Relaxed point defects in BiVO4 (I41/amd)

Each is one defect in a periodic cell, named by the atoms that it adds and removes. Nearby atoms may have rearranged, and its site needn't be the most stable one. Unless it was free, the lattice is the bulk crystal's, which may come from another functional.

Bi in place of one O atom (Bi9O31V8, charge -1), loosely relaxed in r2SCAN:
48
Lattice="0 7.3033 -6.4414 7.3033 0 -6.4414 -7.3033 0 -6.4414" pbc="T T T"
O -1.223 5.472 -16.391
V 0.143 5.441 -15.353
O 3.556 6.809 -14.878
O -3.845 6.857 -14.864
O 0.174 4.12 -14.286
O 0.313 6.779 -14.253
V 3.784 5.521 -13.744
V -3.565 5.578 -13.745
Bi -0.161 1.753 -13.603
O -2.184 5.816 -12.785
O 5.111 5.63 -12.661
O -4.836 5.434 -12.59
O 2.484 5.427 -12.611
Bi 0.254 5.71 -12.21
O 0.046 0.325 -11.669
Bi -1.291 3.336 -11.276
O 3.559 3.227 -10.996
O -4.213 3.165 -10.933
Bi 3.719 5.47 -10.482
Bi -3.651 5.564 -10.496
V -0.22 1.304 -10.233
O 1.401 5.422 -10.067
O -5.859 5.437 -10.047
O -1.267 5.97 -9.773
O 1.152 1.812 -9.341
O -1.459 1.044 -9.092
V 0.095 5.513 -8.898
Bi -3.832 1.813 -8.835
Bi 3.587 1.823 -8.8
O -3.463 4.19 -8.37
O 3.826 4.218 -8.369
O -0.086 4.132 -7.837
O 0.363 6.724 -7.716
Bi -0.015 1.87 -7.224
O 4.786 1.599 -6.944
O -5.073 1.939 -6.782
O 2.27 1.92 -6.819
O -2.418 1.905 -6.68
Bi 0.117 5.43 -5.731
V -3.761 1.894 -5.641
V 3.559 1.914 -5.6
O -0.021 0.551 -5.177
O -0.043 3.152 -5.101
O -3.79 0.534 -4.581
O 3.542 0.558 -4.563
V -0.064 1.832 -4.006
O -1.422 1.836 -2.972
O 1.238 1.732 -2.9

Bi in place of one O atom (Bi9O31V8, charge +2, atomic moments summing to 0.8 μB), loosely relaxed in r2SCAN:
48
Lattice="0 7.3033 -6.4414 7.3033 0 -6.4414 -7.3033 0 -6.4414" pbc="T T T"
O -1.194 5.561 -16.4
V 0.133 5.467 -15.327
O -3.722 6.853 -14.827
O 3.81 6.85 -14.834
O 0.274 6.848 -14.255
O 0.135 4.165 -14.237
Bi 0.033 1.636 -13.867
V 3.844 5.503 -13.745
V -3.561 5.566 -13.692
O -2.193 5.723 -12.69
O -4.858 5.534 -12.555
O 2.527 5.532 -12.617
O 5.153 5.454 -12.636
Bi 0.375 5.793 -12.27
O -0.018 0.468 -11.764
Bi -1.336 3.392 -11.466
O -3.78 3.118 -11.006
O 3.499 3.197 -10.936
Bi 3.766 5.491 -10.451
Bi -3.707 5.671 -10.458
V -0.138 1.275 -10.242
O 1.452 5.445 -10.052
O -5.862 5.441 -10.013
O -1.212 5.168 -9.946
O 1.187 1.911 -9.4
O -1.496 1.331 -9.185
Bi 3.529 1.941 -8.856
V 0.162 5.386 -8.922
Bi -3.771 1.791 -8.793
O -3.539 4.182 -8.376
O 3.788 4.2 -8.321
O 0.054 6.766 -7.897
O 0.259 4.135 -7.744
Bi -0.133 1.899 -7.21
O 2.131 1.765 -6.797
O -5.117 1.887 -6.779
O -2.485 1.884 -6.666
O 4.846 1.879 -6.553
Bi 0.096 5.447 -5.698
V 3.38 1.741 -5.619
V -3.822 1.893 -5.613
O -0.178 0.561 -5.152
O -0.124 3.197 -5.128
O 3.405 0.455 -4.496
O -3.855 0.574 -4.505
V -0.156 1.878 -4.039
O 1.196 1.788 -2.962
O -1.464 1.86 -2.931

Bi in place of one O atom (Bi9O31V8, charge +4, atomic moments summing to 0.9 μB), loosely relaxed in r2SCAN:
48
Lattice="0 7.3033 -6.4414 7.3033 0 -6.4414 -7.3033 0 -6.4414" pbc="T T T"
O 1.154 6.03 -16.497
V -0.09 5.427 -15.369
O 3.753 6.77 -14.864
O -3.5 6.745 -14.77
O -0.3 6.93 -14.475
O 0.186 4.246 -14.189
Bi 0.152 1.722 -13.861
V 3.638 5.452 -13.752
V -3.651 5.421 -13.672
O -2.329 5.235 -12.563
O 4.955 5.303 -12.647
O -4.996 5.601 -12.588
O 2.312 5.692 -12.631
Bi 0.17 5.935 -12.302
O -0.127 0.698 -11.615
Bi -1.294 3.172 -11.188
O -3.437 3.072 -10.964
O 3.456 3.103 -10.961
Bi 3.613 5.422 -10.478
Bi -3.834 5.637 -10.486
O 1.213 5.612 -10.128
O 5.923 5.254 -9.997
V 0.204 0.644 -9.87
O -1.422 5.087 -9.919
O -1.207 1.931 -9.441
O 1.467 1.583 -9.297
V -0.036 5.524 -8.969
Bi 3.717 1.865 -8.854
Bi -3.604 1.724 -8.745
O -3.884 4.121 -8.345
O 3.493 4.118 -8.343
O -0.178 6.896 -7.923
O 0.233 4.305 -7.796
Bi -0.034 2.154 -7.178
O -4.953 1.617 -6.769
O 2.261 1.769 -6.716
O -2.33 2.005 -6.721
O 4.98 1.781 -6.606
Bi -0.061 5.607 -5.789
V 3.563 1.685 -5.637
V -3.654 1.814 -5.627
O -0.068 0.698 -5.211
O 0.147 3.338 -5.14
O 3.59 0.407 -4.518
O -3.451 0.49 -4.542
V 0.052 1.992 -4.055
O 1.376 1.83 -2.96
O -1.249 2.041 -2.959

Bi in place of one V atom (Bi9O32V7, charge -2), loosely relaxed in r2SCAN:
48
Lattice="0 7.3033 -6.4414 7.3033 0 -6.4414 -7.3033 0 -6.4414" pbc="T T T"
O 1.341 5.54 -16.387
O -1.351 5.586 -16.382
V -0.005 5.561 -15.299
O 3.715 6.831 -14.774
O -3.763 6.818 -14.749
O 0.004 6.933 -14.311
O -0.018 4.241 -14.219
Bi 0.031 1.81 -13.754
V -3.655 5.491 -13.668
V 3.655 5.516 -13.674
O -4.962 5.368 -12.56
O 4.981 5.447 -12.587
O -2.327 5.563 -12.588
O 2.335 5.568 -12.582
O 0.234 0.195 -12.341
Bi -0.002 5.234 -12.057
O 0.01 3.021 -11.746
O -3.646 3.203 -10.924
O 3.665 3.214 -10.918
Bi -3.655 5.489 -10.461
Bi 3.649 5.495 -10.457
Bi -0.106 1.387 -10.408
O -1.352 5.198 -10.059
O 1.351 5.239 -10.052
O 1.394 2.108 -9.068
V -0.005 5.383 -8.983
O -1.461 2.252 -8.947
Bi -3.598 1.902 -8.775
Bi 3.554 1.875 -8.793
O -0.053 6.905 -8.369
O -3.721 4.2 -8.337
O 3.724 4.181 -8.336
O 0.043 4.291 -7.62
Bi -0.015 1.927 -7.211
O 5.021 1.922 -6.676
O -4.975 2.031 -6.732
O 2.39 1.747 -6.601
O -2.371 1.69 -6.532
V -3.74 1.866 -5.556
V 3.734 1.853 -5.563
Bi 0.027 5.391 -5.625
O -0.008 0.358 -5.106
O -0.01 3.046 -5.097
O -3.97 0.539 -4.468
O 3.918 0.531 -4.46
V -0.02 1.691 -4.032
O -1.388 1.787 -3.008
O 1.351 1.801 -3.002

Bi in place of one V atom (Bi9O32V7, charge -1, atomic moments summing to 0.9 μB), loosely relaxed in r2SCAN:
48
Lattice="0 7.3033 -6.4414 7.3033 0 -6.4414 -7.3033 0 -6.4414" pbc="T T T"
O -1.329 5.567 -16.455
O 1.335 5.511 -16.446
V 0 5.525 -15.353
O -3.739 6.83 -14.765
O 3.713 6.831 -14.776
O -0.018 4.212 -14.256
O 0.008 6.885 -14.334
Bi 0.011 1.846 -13.751
V -3.648 5.5 -13.682
V 3.651 5.506 -13.684
O -4.97 5.402 -12.591
O 4.981 5.424 -12.604
O -2.326 5.564 -12.588
O 2.331 5.567 -12.586
O 0.124 0.277 -12.116
Bi -0.001 5.345 -12.085
O 0.014 3.133 -11.781
O -3.636 3.195 -10.931
O 3.635 3.201 -10.918
Bi -3.647 5.49 -10.469
Bi 3.645 5.49 -10.468
Bi -0.083 1.563 -10.443
O -1.335 5.303 -10.031
O 1.343 5.323 -10.034
O 1.41 1.986 -9.069
O -1.472 2.088 -8.972
V 0.005 5.391 -8.942
Bi -3.675 1.864 -8.778
Bi 3.616 1.852 -8.798
O -3.728 4.19 -8.344
O 3.731 4.186 -8.344
O -0.01 6.811 -8.064
O 0.032 4.168 -7.708
Bi 0.009 1.855 -7.184
O 5.017 1.908 -6.689
O -4.994 1.95 -6.723
O -2.359 1.759 -6.559
O 2.371 1.776 -6.606
Bi 0.011 5.361 -5.688
V -3.723 1.861 -5.563
V 3.719 1.853 -5.571
O -0.004 0.411 -5.107
O -0.014 3.094 -5.088
O -3.868 0.533 -4.468
O 3.863 0.534 -4.465
V -0.018 1.738 -4.03
O -1.362 1.774 -2.971
O 1.332 1.788 -2.974

One Bi vacancy (Bi15O64V16, charge -3), relaxed in r2SCAN:
95
Lattice="7.3033 -7.3033 6.4414 7.3033 7.3033 6.4414 -7.3033 -7.3033 6.4414" pbc="T T T"
O -1.342 -1.821 2.943
O 1.328 -1.82 2.933
V 0 -1.826 4.025
Bi 3.645 1.819 4.025
O 3.659 -3.162 4.51
O 3.664 -0.486 4.51
O 0.006 -3.168 5.106
O 0.006 -0.497 5.116
Bi 0.004 -5.501 5.603
V 3.624 -1.824 5.632
O -4.976 -5.46 6.144
O 4.981 -5.457 6.144
O 4.981 1.813 6.143
O -2.327 -5.464 6.156
O 2.332 -5.464 6.156
O 2.331 1.817 6.155
O 2.277 -1.822 6.695
O 4.895 -1.826 6.73
V -3.657 -5.468 7.246
V 3.661 -5.468 7.246
V 3.661 1.821 7.245
Bi 7.302 5.481 7.194
Bi 0.003 -1.827 7.299
O 7.306 -6.853 7.797
O 0.005 -6.807 7.762
O 0.002 -4.157 7.758
O 7.305 -4.235 7.764
O 7.298 0.592 7.754
O 7.31 3.211 7.809
O -3.66 -6.799 8.335
O 3.666 -6.798 8.333
O -3.665 -4.148 8.347
O 3.671 -4.148 8.347
O 3.67 0.501 8.345
O 3.666 3.151 8.334
Bi 3.79 -1.825 8.796
Bi -3.615 -9.127 8.881
Bi 3.628 -9.125 8.887
V 0.003 -5.479 8.862
V 7.305 -5.507 8.86
V 7.305 1.857 8.859
O -1.336 -9.134 9.336
O 1.321 -9.132 9.326
O -1.327 -1.832 9.363
O 1.331 -1.831 9.371
O 5.9 -1.825 9.526
O 8.713 -1.823 9.532
O -1.339 -5.472 9.933
O 1.345 -5.466 9.934
O 5.968 -5.472 9.984
O 8.642 -5.469 9.984
O 5.968 1.821 9.984
O 8.642 1.811 9.983
V -0.003 -9.127 10.468
Bi 3.662 -5.483 10.468
V -0.001 -1.826 10.466
V 7.304 -1.829 10.465
Bi 3.661 1.834 10.466
Bi 10.95 1.836 10.465
O 3.647 -10.465 10.949
O 3.637 -7.79 10.95
O 3.655 -3.166 10.997
O 10.959 -3.166 11
O 3.647 -0.482 10.998
O 10.966 -0.481 10.999
O 0.005 -10.529 11.41
O 0.003 -7.718 11.4
O -0.007 -3.152 11.567
O 7.299 -3.164 11.595
O -0.006 -0.493 11.56
O 7.299 -0.505 11.604
Bi 0.001 -12.64 12.135
V 3.684 -9.128 12.072
Bi 0.002 -5.611 12.129
Bi 7.306 -5.442 12.051
V 3.644 -1.824 12.069
V 10.954 -1.823 12.071
O 2.327 -5.491 12.586
O 4.975 -5.485 12.596
O 5.038 -9.123 13.122
O 2.418 -9.134 13.178
O 2.311 -1.827 13.155
O 4.958 -1.82 13.188
O 9.627 -1.82 13.172
O 12.275 -1.825 13.175
V 3.646 -5.483 13.687
Bi 7.307 -1.822 13.687
O 7.3 -6.818 14.221
O 7.311 -4.17 14.187
O 3.638 -6.803 14.786
O 3.644 -4.153 14.777
Bi 3.515 -9.128 15.244
V 7.305 -5.484 15.305
O 5.964 -5.469 16.38
O 8.647 -5.482 16.378
